Relaxed point defects in Sn4ZrLuGaO13 (C2/m)

Each is one defect in a periodic cell, named by the atoms that it adds and removes. Nearby atoms may have rearranged, and its site needn't be the most stable one. Unless it was free, the lattice is the bulk crystal's, which may come from another functional.

One Zr vacancy (Ga6Lu6O78Sn24Zr5, charge -3, atomic moments summing to 0.8 μB), loosely relaxed in r2SCAN:
119
Lattice="0 -9.6457 0 -3.5717 -4.8229 -12.3553 12.915 -4.8229 0.0532" pbc="T T T"
Sn 9.332 -16.077 -12.288
Sn 9.332 -12.862 -12.287
Sn 9.334 -9.646 -12.287
O 0.447 -12.865 -11.901
O 0.435 -9.647 -11.892
O 0.447 -6.428 -11.902
O 7.369 -16.055 -11.572
O 7.369 -12.886 -11.572
O 7.377 -9.647 -11.532
O -2.959 -12.874 -11.176
O -2.936 -9.647 -11.221
O -2.959 -6.419 -11.176
Ga 0.672 -14.47 -10.962
Ga 0.71 -11.259 -10.977
Ga 0.71 -8.035 -10.977
Sn 6.218 -11.259 -10.884
Sn 6.218 -8.036 -10.884
Sn 6.238 -14.471 -10.825
O 4.904 -16.054 -10.486
O 4.904 -12.887 -10.485
O 4.939 -9.648 -10.452
O 2.461 -11.252 -10.366
O 2.461 -8.044 -10.366
O 2.425 -14.471 -10.348
O -0.53 -11.273 -9.602
O -0.53 -8.02 -9.602
O -0.579 -4.824 -9.595
Sn 3.285 -12.865 -9.253
Sn 3.285 -6.431 -9.254
Lu -2.147 -9.646 -9.21
Sn 3.305 -9.648 -9.238
Lu -2.229 -12.842 -9.13
O 6.967 -11.466 -9.112
O 6.967 -7.828 -9.113
Lu -2.228 -6.451 -9.129
O 7.011 -14.47 -8.982
O 9.543 -16.034 -8.619
O 9.543 -12.904 -8.619
O 9.457 -9.646 -8.557
O 1.514 -12.865 -8.223
O 1.522 -9.648 -8.231
O 1.514 -6.431 -8.223
O 3.918 -14.471 -8.122
O 3.913 -11.266 -8.127
O 3.913 -8.03 -8.128
Zr 7.662 -16.215 -7.786
Zr 7.662 -12.726 -7.785
Sn 0.321 -11.255 -7.615
Sn 0.321 -8.04 -7.615
Sn 0.316 -4.825 -7.618
O -0.92 -12.865 -7.316
O -0.907 -9.647 -7.326
O -0.92 -6.429 -7.316
O 5.839 -12.874 -6.653
O 5.839 -6.422 -6.653
O 8.194 -14.47 -6.57
O 5.853 -9.648 -6.582
O 8.32 -11.384 -6.505
O 8.32 -7.911 -6.506
Sn 4.728 -11.224 -6.162
Sn 4.729 -8.072 -6.162
Sn 4.683 -4.825 -6.147
O 1.125 -4.824 -5.756
O 1.101 -11.259 -5.747
O 1.101 -8.035 -5.746
O 3.486 -12.847 -5.612
O 3.428 -9.648 -5.606
O 3.486 -6.449 -5.612
O 10.315 -12.881 -4.944
O 10.323 -9.647 -4.95
O 10.315 -6.413 -4.943
Sn 9.034 -14.47 -4.773
Sn 9.061 -11.25 -4.722
Sn 9.061 -8.044 -4.722
Zr 1.665 -9.647 -4.527
Zr 1.671 -6.435 -4.535
Zr 1.671 -3.213 -4.536
O 5.401 -4.824 -4.157
O 5.389 -11.266 -4.135
O 5.389 -8.028 -4.135
O 7.881 -12.875 -3.99
O 7.891 -9.646 -3.992
O 7.881 -6.419 -3.99
O -0.178 -9.647 -3.697
O -0.171 -6.436 -3.715
O -0.172 -3.21 -3.715
O 2.31 -11.259 -3.318
O 2.31 -8.036 -3.318
O 2.315 -4.824 -3.323
Sn 6.091 -12.863 -3.052
Lu 11.487 -12.865 -3.083
Sn 6.093 -9.647 -3.073
Lu 11.506 -9.646 -3.086
Sn 6.091 -6.431 -3.052
Lu 11.486 -6.426 -3.082
O 9.914 -14.47 -2.675
O 9.914 -11.252 -2.676
O 9.914 -8.041 -2.675
O 6.856 -11.252 -1.906
O 4.359 -9.647 -1.923
O 6.856 -8.041 -1.906
O 4.357 -6.426 -1.91
O 6.841 -4.824 -1.893
O 4.357 -3.223 -1.91
Sn 3.117 -11.254 -1.448
Sn 3.117 -8.04 -1.447
Sn 3.103 -4.824 -1.44
Ga 8.636 -11.245 -1.322
Ga 8.637 -8.05 -1.322
Ga 8.632 -4.825 -1.347
O 12.363 -12.861 -1.096
O 12.388 -9.646 -1.119
O 12.363 -6.431 -1.096
O 1.953 -9.647 -0.844
O 1.949 -6.44 -0.844
O 1.949 -3.208 -0.844
O 8.876 -12.865 -0.425
O 8.886 -9.648 -0.411
O 8.876 -6.43 -0.425

One Sn vacancy (Ga6Lu6O78Sn23Zr6, charge -4), loosely relaxed in r2SCAN:
119
Lattice="0 -9.6457 0 -3.5717 -4.8229 -12.3553 12.915 -4.8229 0.0532" pbc="T T T"
O 0.475 -12.857 -11.921
O 0.489 -9.645 -11.92
O 0.474 -6.433 -11.921
O 7.401 -16.083 -11.469
O 7.401 -12.854 -11.469
O 7.398 -9.646 -11.463
O -2.947 -12.874 -11.258
O -2.948 -6.417 -11.258
O -2.941 -9.645 -11.243
Ga 0.735 -14.468 -11.012
Ga 0.723 -11.252 -10.996
Ga 0.723 -8.038 -10.996
Sn 6.236 -14.469 -10.877
Sn 6.22 -11.252 -10.884
Sn 6.219 -8.039 -10.884
O 4.977 -16.076 -10.36
O 2.479 -14.469 -10.355
O 4.977 -12.861 -10.36
O 2.472 -11.255 -10.354
O 4.972 -9.646 -10.353
O 2.472 -8.037 -10.354
O -0.527 -4.823 -9.655
O -0.542 -11.249 -9.638
O -0.542 -8.042 -9.639
Lu -2.174 -12.869 -9.255
Lu -2.174 -6.422 -9.257
Sn 3.289 -12.862 -9.223
Lu -2.192 -9.646 -9.216
Sn 3.276 -9.646 -9.222
Sn 3.289 -6.43 -9.223
O 7.015 -14.468 -9.017
O 7.008 -11.251 -9.01
O 7.007 -8.04 -9.011
O 9.529 -16.097 -8.639
O 9.53 -12.839 -8.638
O 9.526 -9.646 -8.605
O 1.512 -12.858 -8.235
O 1.496 -9.646 -8.232
O 1.511 -6.434 -8.235
O 3.916 -14.469 -8.096
O 3.908 -11.253 -8.1
O 3.908 -8.039 -8.1
Zr 7.647 -9.645 -7.808
Zr 7.708 -16.031 -7.704
Zr 7.709 -12.907 -7.704
Sn 0.285 -11.257 -7.611
Sn 0.285 -8.035 -7.611
Sn 0.315 -4.823 -7.631
O -0.925 -12.878 -7.394
O -0.933 -9.646 -7.363
O -0.926 -6.413 -7.394
O 5.823 -12.851 -6.688
O 5.815 -9.645 -6.703
O 5.823 -6.439 -6.688
O 8.16 -14.469 -6.645
O 8.147 -11.228 -6.567
O 8.148 -8.064 -6.567
Sn 4.658 -11.253 -6.118
Sn 4.658 -8.038 -6.118
Sn 4.681 -4.823 -6.106
O 1.104 -11.267 -5.768
O 1.104 -8.024 -5.768
O 1.069 -4.823 -5.752
O 3.467 -12.867 -5.616
O 3.453 -9.646 -5.638
O 3.467 -6.423 -5.616
O 10.5 -12.53 -5.067
O 10.501 -6.763 -5.066
O 10.228 -9.646 -4.969
Sn 9.037 -11.298 -4.713
Sn 9.037 -7.993 -4.713
Zr 1.606 -9.646 -4.515
Zr 1.608 -6.431 -4.499
Zr 1.608 -3.215 -4.499
O 5.384 -11.245 -4.165
O 5.383 -8.046 -4.165
O 5.44 -4.823 -4.172
O 7.836 -9.645 -4.052
O 7.951 -12.702 -3.777
O 7.949 -6.588 -3.781
O -0.184 -9.646 -3.741
O -0.119 -6.433 -3.592
O -0.119 -3.21 -3.592
O 2.335 -11.244 -3.353
O 2.335 -8.048 -3.353
O 2.361 -4.823 -3.357
Lu 11.338 -12.889 -3.213
Lu 11.337 -6.401 -3.213
Sn 6.147 -12.852 -3.054
Lu 11.45 -9.644 -3.141
Sn 6.147 -6.44 -3.053
Sn 6.101 -9.645 -3.042
O 9.947 -11.195 -2.564
O 9.946 -8.095 -2.563
O 10.137 -14.468 -2.377
O 4.346 -9.645 -1.939
O 4.379 -6.435 -1.946
O 6.822 -4.823 -1.865
O 4.379 -3.21 -1.946
O 6.776 -11.197 -1.809
O 6.778 -8.094 -1.808
Sn 3.127 -11.255 -1.477
Sn 3.127 -8.036 -1.477
Sn 3.158 -4.822 -1.483
Ga 8.639 -4.823 -1.415
Ga 8.593 -11.259 -1.333
Ga 8.593 -8.033 -1.331
O 12.361 -12.84 -1.154
O 12.361 -6.451 -1.154
O 12.326 -9.646 -1.113
O 1.965 -9.645 -0.878
O 1.985 -6.42 -0.87
O 1.985 -3.224 -0.871
O 8.797 -12.861 -0.364
O 8.797 -6.43 -0.363
O 8.827 -9.647 -0.35
Sn -0.002 -6.435 -0.058
Sn -0.003 -3.211 -0.058
Sn 12.883 -14.469 -0.042

One Sn vacancy (Ga6Lu6O78Sn23Zr6, charge -3, atomic moments summing to 0.8 μB), loosely relaxed in r2SCAN:
119
Lattice="0 -9.6457 0 -3.5717 -4.8229 -12.3553 12.915 -4.8229 0.0532" pbc="T T T"
O 0.467 -12.858 -11.92
O 0.486 -9.645 -11.922
O 0.467 -6.432 -11.92
O 7.405 -16.081 -11.469
O 7.404 -12.855 -11.47
O 7.403 -9.646 -11.466
O -2.948 -12.872 -11.25
O -2.948 -6.419 -11.251
O -2.943 -9.645 -11.231
Ga 0.734 -14.468 -11.008
Ga 0.726 -11.252 -10.998
Ga 0.725 -8.038 -10.998
Sn 6.239 -14.468 -10.872
Sn 6.224 -11.253 -10.881
Sn 6.224 -8.038 -10.881
O 4.98 -16.076 -10.368
O 2.481 -14.469 -10.359
O 4.98 -12.861 -10.368
O 2.476 -11.256 -10.358
O 4.979 -9.645 -10.361
O 2.476 -8.036 -10.358
O -0.537 -11.25 -9.635
O -0.538 -8.041 -9.635
O -0.525 -4.822 -9.645
Lu -2.166 -12.869 -9.246
Sn 3.29 -12.862 -9.228
Lu -2.182 -9.646 -9.206
Sn 3.281 -9.646 -9.23
Lu -2.167 -6.423 -9.247
Sn 3.29 -6.43 -9.228
O 7.02 -14.468 -9.011
O 7.014 -11.252 -9.007
O 7.014 -8.039 -9.007
O 9.536 -16.098 -8.625
O 9.536 -12.839 -8.625
O 9.53 -9.646 -8.598
O 1.515 -12.861 -8.234
O 1.505 -9.646 -8.235
O 1.514 -6.432 -8.234
O 3.921 -14.469 -8.101
O 3.913 -11.253 -8.104
O 3.913 -8.039 -8.104
Zr 7.648 -9.645 -7.817
Zr 7.711 -16.03 -7.703
Zr 7.712 -12.908 -7.702
Sn 0.3 -11.256 -7.619
Sn 0.299 -8.036 -7.619
Sn 0.316 -4.823 -7.628
O -0.922 -12.871 -7.374
O -0.924 -9.646 -7.353
O -0.922 -6.42 -7.375
O 5.828 -12.85 -6.683
O 5.821 -9.645 -6.701
O 5.828 -6.44 -6.683
O 8.178 -14.469 -6.64
O 8.157 -11.225 -6.555
O 8.159 -8.065 -6.554
Sn 4.659 -11.252 -6.125
Sn 4.659 -8.038 -6.125
Sn 4.682 -4.822 -6.115
O 1.108 -11.263 -5.768
O 1.108 -8.028 -5.768
O 1.08 -4.822 -5.753
O 3.468 -12.866 -5.613
O 3.456 -9.645 -5.626
O 3.469 -6.424 -5.613
O 10.488 -12.522 -5.089
O 10.483 -6.774 -5.085
O 10.23 -9.645 -4.971
Sn 8.987 -11.272 -4.692
Sn 8.983 -8.023 -4.69
Zr 1.608 -9.645 -4.521
Zr 1.618 -6.431 -4.509
Zr 1.618 -3.214 -4.509
O 5.393 -11.246 -4.169
O 5.393 -8.044 -4.169
O 5.442 -4.823 -4.177
O 7.815 -9.647 -4.04
O 7.958 -12.723 -3.801
O -0.209 -9.647 -3.751
O 7.956 -6.569 -3.803
O -0.152 -6.442 -3.638
O -0.154 -3.204 -3.64
O 2.339 -4.822 -3.35
O 2.317 -11.244 -3.347
O 2.317 -8.047 -3.347
Sn 6.145 -12.855 -3.062
Lu 11.363 -12.889 -3.147
Lu 11.46 -9.647 -3.119
Sn 6.144 -6.435 -3.062
Lu 11.362 -6.404 -3.15
Sn 6.071 -9.645 -3.03
O 9.927 -11.202 -2.599
O 9.926 -8.089 -2.6
O 10.118 -14.47 -2.417
O 4.374 -6.436 -1.953
O 4.374 -3.208 -1.953
O 4.332 -9.645 -1.934
O 6.828 -4.823 -1.878
O 6.783 -11.203 -1.825
O 6.784 -8.087 -1.826
Sn 3.117 -11.257 -1.471
Sn 3.117 -8.032 -1.471
Sn 3.156 -4.822 -1.481
Ga 8.636 -4.823 -1.409
Ga 8.591 -11.258 -1.33
Ga 8.592 -8.034 -1.329
O 12.358 -12.839 -1.144
O 12.328 -9.645 -1.11
O 12.357 -6.452 -1.146
O 1.952 -9.645 -0.878
O 1.975 -6.417 -0.871
O 1.975 -3.226 -0.871
O 8.818 -12.862 -0.376
O 8.847 -9.646 -0.364
O 8.818 -6.43 -0.376
Sn 12.891 -14.469 -0.021
Sn 0.003 -6.43 -0.039
Sn 0.002 -3.214 -0.039

One interstitial O atom (Ga6Lu6O79Sn24Zr6, charge -2), loosely relaxed in r2SCAN:
121
Lattice="0 -9.6457 0 -3.5717 -4.8229 -12.3553 12.915 -4.8229 0.0532" pbc="T T T"
Sn 9.36 -16.076 -11.976
O 0.465 -12.865 -11.902
O 0.464 -9.644 -11.902
O 0.422 -6.432 -11.894
O 7.194 -16.076 -11.624
O 7.402 -12.865 -11.411
O 7.403 -9.642 -11.409
O -2.654 -13.038 -11.285
O -2.659 -9.469 -11.286
O -2.933 -6.431 -11.215
Ga 0.669 -14.467 -10.958
Ga 0.676 -11.255 -10.965
Ga 0.669 -8.043 -10.958
Sn 6.202 -14.465 -10.831
Sn 6.24 -11.253 -10.834
Sn 6.202 -8.042 -10.831
O 4.964 -12.85 -10.355
O 2.449 -11.254 -10.359
O 4.964 -9.656 -10.356
O 4.942 -16.076 -10.343
O 2.438 -14.47 -10.343
O 2.438 -8.038 -10.343
O 9.15 -16.079 -9.861
O -0.559 -11.253 -9.582
O -0.565 -8.052 -9.577
O -0.564 -4.809 -9.576
Sn 3.245 -12.858 -9.224
Sn 3.245 -9.65 -9.224
Lu -2.171 -6.431 -9.2
Sn 3.249 -6.431 -9.215
Lu -2.263 -12.776 -9.148
Lu -2.264 -9.728 -9.148
O 7.022 -14.444 -8.96
O 7.021 -8.061 -8.96
O 7 -11.253 -8.947
O 9.502 -12.862 -8.566
O 9.502 -9.642 -8.568
O 1.499 -12.849 -8.199
O 1.499 -9.658 -8.199
O 1.5 -6.431 -8.196
O 3.916 -14.462 -8.114
O 3.911 -11.254 -8.107
O 3.916 -8.046 -8.114
Zr 7.964 -16.075 -7.918
O 9.915 -16.073 -7.673
Zr 7.66 -12.862 -7.743
Zr 7.66 -9.643 -7.746
Sn 0.255 -11.252 -7.578
Sn 0.293 -8.037 -7.599
Sn 0.294 -4.823 -7.599
O -0.918 -12.892 -7.286
O -0.918 -9.613 -7.286
O -0.94 -6.43 -7.311
O 5.833 -12.831 -6.672
O 5.834 -9.674 -6.672
O 5.909 -6.43 -6.734
O 8.149 -14.429 -6.51
O 8.234 -11.252 -6.513
O 8.154 -8.077 -6.511
Sn 4.722 -14.49 -6.173
Sn 4.723 -8.016 -6.174
Sn 4.63 -11.252 -6.13
O 1.092 -11.253 -5.723
O 1.119 -8.034 -5.74
O 1.119 -4.826 -5.74
O 3.483 -12.888 -5.613
O 3.483 -9.618 -5.613
O 3.507 -6.43 -5.615
O 10.303 -12.862 -4.908
O 10.303 -9.645 -4.908
O 10.291 -6.431 -4.903
Sn 9.05 -14.468 -4.704
Sn 9.066 -11.253 -4.663
Sn 9.051 -8.038 -4.704
Zr 1.66 -9.636 -4.517
Zr 1.656 -6.43 -4.523
Zr 1.66 -3.224 -4.518
O 5.407 -11.253 -4.168
O 5.43 -8.042 -4.19
O 5.43 -4.818 -4.19
O 7.853 -12.858 -4.053
O 7.855 -9.647 -4.05
O 7.857 -6.43 -4.045
O -0.187 -6.43 -3.686
O -0.166 -9.627 -3.641
O -0.166 -3.231 -3.643
O 2.382 -11.253 -3.386
O 2.329 -8.028 -3.331
O 2.329 -4.833 -3.331
Sn 6.086 -12.863 -3.059
Sn 6.086 -9.643 -3.058
Sn 6.064 -6.43 -3.071
Lu 11.507 -6.429 -3.073
Lu 11.512 -12.85 -2.969
Lu 11.513 -9.654 -2.97
O 9.891 -14.464 -2.653
O 9.894 -8.041 -2.65
O 9.886 -11.252 -2.628
O 6.878 -11.253 -1.928
O 4.382 -9.629 -1.918
O 6.857 -8.025 -1.932
O 4.348 -6.431 -1.931
O 6.858 -4.835 -1.933
O 4.382 -3.232 -1.918
Sn 3.153 -11.253 -1.488
Sn 3.081 -8.031 -1.425
Sn 3.081 -4.829 -1.426
Ga 8.634 -11.252 -1.251
Ga 8.613 -8.028 -1.309
Ga 8.613 -4.832 -1.307
O 12.272 -6.429 -1.063
O 12.298 -12.811 -0.963
O 1.935 -9.687 -0.984
O 12.297 -9.695 -0.965
O 1.935 -3.173 -0.983
O 1.939 -6.43 -0.826
O 8.805 -12.888 -0.361
O 8.803 -9.617 -0.36
O 8.876 -6.43 -0.373
Sn 0.034 -9.654 -0.003
Sn 0.032 -3.206 -0.004

One interstitial Lu atom (Ga6Lu7O78Sn24Zr6, charge +3), loosely relaxed in r2SCAN:
121
Lattice="0 -9.6457 0 -3.5717 -4.8229 -12.3553 12.915 -4.8229 0.0532" pbc="T T T"
Sn -3.528 -11.237 -12.299
Sn -3.528 -4.838 -12.299
O 0.495 -9.674 -11.955
O 0.496 -6.4 -11.955
O 0.453 -12.86 -11.892
O 7.452 -16.064 -11.454
O 7.435 -12.861 -11.507
O 7.452 -9.658 -11.454
O -2.932 -12.861 -11.155
O -2.963 -9.594 -11.212
Ga 0.792 -8.037 -11.15
O -2.964 -6.482 -11.213
Ga 0.773 -14.461 -10.986
Ga 0.773 -11.258 -10.986
Sn 6.286 -14.454 -10.877
Sn 6.286 -11.268 -10.878
Sn 6.322 -8.038 -10.879
O 5.057 -16.089 -10.431
O 2.546 -14.457 -10.403
O 5.057 -12.861 -10.365
O 2.546 -11.264 -10.403
O 5.057 -9.633 -10.431
O 2.455 -8.037 -10.289
O -0.43 -8.037 -9.718
O -0.486 -11.23 -9.585
O -0.486 -4.844 -9.585
Sn 3.333 -12.861 -9.258
Sn 3.401 -9.681 -9.287
Lu -2.109 -9.633 -9.256
Lu -2.109 -6.442 -9.258
Sn 3.401 -6.394 -9.287
Lu -2.141 -12.86 -9.157
O 7.104 -14.456 -8.998
O 7.104 -11.265 -8.998
O 7.079 -8.037 -8.986
O 9.593 -16.035 -8.539
O 9.592 -9.685 -8.541
O 9.669 -12.86 -8.397
O 1.656 -9.773 -8.258
O 1.656 -6.302 -8.258
O 1.572 -12.861 -8.219
O 4.019 -14.454 -8.141
O 4.019 -11.268 -8.142
O 3.91 -8.038 -8.124
Sn 0.729 -8.037 -8.005
Zr 7.709 -16.069 -7.778
Zr 7.711 -12.861 -7.767
Zr 7.708 -9.652 -7.779
Sn 0.366 -11.274 -7.625
Sn 0.366 -4.8 -7.625
O -0.755 -9.505 -7.361
O -0.756 -6.568 -7.361
O -0.882 -12.86 -7.301
O 5.882 -12.861 -6.662
O 5.853 -9.639 -6.693
O 5.854 -6.437 -6.692
O 8.236 -8.038 -6.562
O 8.182 -14.47 -6.514
O 8.182 -11.251 -6.514
Sn 4.687 -14.464 -6.153
Sn 4.686 -11.257 -6.153
Sn 4.677 -8.038 -6.151
O 1.171 -8.037 -5.897
Lu -1.048 -8.035 -5.77
O 1.084 -11.232 -5.742
O 1.083 -4.843 -5.741
O 3.469 -12.861 -5.616
O 3.456 -9.648 -5.614
O 3.456 -6.428 -5.614
O 10.191 -9.709 -4.987
O 10.191 -6.367 -4.986
O 10.045 -12.861 -4.825
Sn 9.028 -8.038 -4.709
Sn 8.829 -14.516 -4.605
Sn 8.828 -11.205 -4.606
Zr 1.684 -9.646 -4.53
Zr 1.685 -6.428 -4.53
Zr 1.638 -3.215 -4.546
O 5.37 -11.239 -4.169
O 5.33 -8.037 -4.165
O 5.37 -4.835 -4.169
O 7.721 -12.86 -4.03
O 7.756 -9.578 -4.05
O -0.419 -9.432 -4.025
O -0.418 -6.644 -4.023
O 7.756 -6.497 -4.05
O -0.238 -3.214 -3.784
O 2.196 -11.227 -3.311
O 2.198 -8.038 -3.308
O 2.195 -4.848 -3.311
Lu 11.488 -9.675 -3.168
Lu 11.488 -6.399 -3.167
Sn 5.978 -12.86 -3.037
Sn 6.004 -9.626 -3.036
Sn 6.003 -6.448 -3.036
O 9.783 -14.512 -2.655
Lu 11.238 -12.86 -2.724
O 9.783 -11.209 -2.656
O 9.9 -8.038 -2.722
O 4.278 -9.636 -1.958
O 4.278 -6.439 -1.958
O 6.796 -11.247 -1.91
O 6.823 -8.037 -1.905
O 6.796 -4.827 -1.91
O 4.277 -3.215 -1.936
Sn 3.065 -11.24 -1.445
Sn 3.076 -8.037 -1.418
Sn 3.065 -4.835 -1.445
Ga 8.614 -8.038 -1.346
Ga 8.53 -11.226 -1.249
O 12.35 -9.701 -1.163
O 12.351 -6.375 -1.163
Ga 8.53 -4.849 -1.248
O 12.395 -12.861 -1.03
O 1.93 -3.215 -0.863
O 1.931 -9.643 -0.831
O 1.931 -6.432 -0.831
O 8.96 -12.86 -0.428
O 8.882 -9.624 -0.385
O 8.882 -6.451 -0.385
Sn -0.015 -3.216 -0.087

One interstitial Ga atom (Ga7Lu6O78Sn24Zr6, charge +3), loosely relaxed in r2SCAN:
121
Lattice="0 -9.6457 0 -3.5717 -4.8229 -12.3553 12.915 -4.8229 0.0532" pbc="T T T"
O 0.404 -12.878 -11.893
O 0.403 -9.629 -11.892
O 0.402 -6.43 -11.866
O 7.397 -16.076 -11.474
O 7.411 -12.868 -11.436
O 7.411 -9.639 -11.434
O -3.016 -12.809 -11.255
O -3.017 -9.695 -11.257
O -2.974 -6.431 -11.19
Ga 0.772 -11.254 -11.066
Ga 0.741 -14.475 -10.975
Ga 0.743 -8.031 -10.977
Sn 6.242 -14.477 -10.873
Sn 6.267 -11.254 -10.858
Sn 6.242 -8.029 -10.874
O 2.499 -14.472 -10.372
O 5.025 -12.858 -10.363
O 5.027 -9.648 -10.362
O 2.5 -8.034 -10.373
O 5.014 -16.076 -10.348
O 2.474 -11.253 -10.318
O -0.444 -11.253 -9.632
O -0.523 -8.048 -9.562
O -0.524 -4.809 -9.559
Lu -2.07 -12.879 -9.4
Lu -2.064 -9.626 -9.406
Sn 3.326 -12.884 -9.25
Sn 3.327 -9.623 -9.25
Lu -2.204 -6.43 -9.169
Sn 3.285 -6.431 -9.231
O 7.1 -14.494 -8.993
O 7.094 -11.256 -8.981
O 7.102 -8.011 -8.995
O 9.589 -12.948 -8.578
O 9.587 -9.559 -8.577
O 9.778 -16.073 -8.272
O 1.533 -12.955 -8.237
O 1.537 -9.551 -8.239
O 1.504 -6.432 -8.22
O 3.961 -14.477 -8.119
O 3.867 -11.254 -8.096
O 3.962 -8.029 -8.119
Zr 7.715 -12.869 -7.783
Zr 7.71 -9.64 -7.784
Zr 7.577 -16.076 -7.75
Sn 0.599 -11.251 -7.746
Sn 0.305 -8.014 -7.588
Sn 0.306 -4.848 -7.587
O -0.931 -12.667 -7.306
O -0.93 -9.828 -7.308
O -0.954 -6.43 -7.298
Ga 10.826 -16.065 -6.712
O 5.871 -12.868 -6.694
O 5.868 -9.64 -6.696
O 5.857 -6.429 -6.67
O 8.268 -11.254 -6.592
O 8.264 -14.506 -6.54
O 8.252 -8.005 -6.54
Sn 4.674 -11.253 -6.141
Sn 4.645 -8.05 -6.135
Sn 4.645 -4.81 -6.135
O 1.146 -11.253 -5.806
O 1.069 -8.046 -5.747
O 1.067 -4.813 -5.746
O 3.462 -12.856 -5.626
O 3.462 -9.65 -5.625
O 3.463 -6.43 -5.628
O 10.191 -12.906 -4.994
O 10.192 -9.603 -4.996
O 10.208 -6.431 -5.024
Sn 9.007 -11.254 -4.709
Sn 8.861 -14.411 -4.607
Sn 8.862 -8.097 -4.612
Zr 1.63 -9.657 -4.519
Zr 1.641 -6.43 -4.511
Zr 1.63 -3.201 -4.518
O 5.329 -11.254 -4.155
O 5.384 -8.038 -4.172
O 5.384 -4.823 -4.171
O 7.735 -12.802 -4.093
O 7.737 -9.706 -4.09
O 7.778 -6.431 -4.089
O -0.264 -9.691 -3.794
O -0.262 -3.171 -3.791
O -0.223 -6.431 -3.736
O 2.257 -11.252 -3.312
O 2.278 -8.045 -3.336
O 2.279 -4.814 -3.337
Lu 11.461 -12.871 -3.146
Lu 11.46 -9.637 -3.148
Sn 6 -12.848 -3.033
Sn 6 -9.659 -3.034
Sn 6.011 -6.431 -3.04
Lu 11.448 -6.431 -3.001
O 9.805 -14.493 -2.714
O 9.845 -11.254 -2.72
O 9.804 -8.014 -2.717
O 6.817 -11.254 -1.912
O 4.303 -9.648 -1.899
O 6.84 -8.038 -1.948
O 4.319 -6.43 -1.885
O 6.841 -4.823 -1.948
O 4.304 -3.212 -1.898
Sn 3.061 -11.253 -1.422
Sn 3.062 -8.042 -1.445
Sn 3.062 -4.817 -1.446
Ga 8.591 -11.253 -1.33
Ga 8.584 -8.038 -1.286
Ga 8.584 -4.824 -1.284
O 12.258 -12.899 -1.14
O 12.258 -9.608 -1.142
O 12.281 -6.429 -1.072
O 1.894 -9.642 -0.855
O 1.889 -6.43 -0.897
O 1.894 -3.217 -0.856
O 8.877 -12.857 -0.399
O 8.877 -9.649 -0.4
O 8.889 -6.431 -0.382
Sn 12.846 -11.253 -0.064
Sn 12.89 -8.038 0.05
Sn 12.891 -4.822 0.053
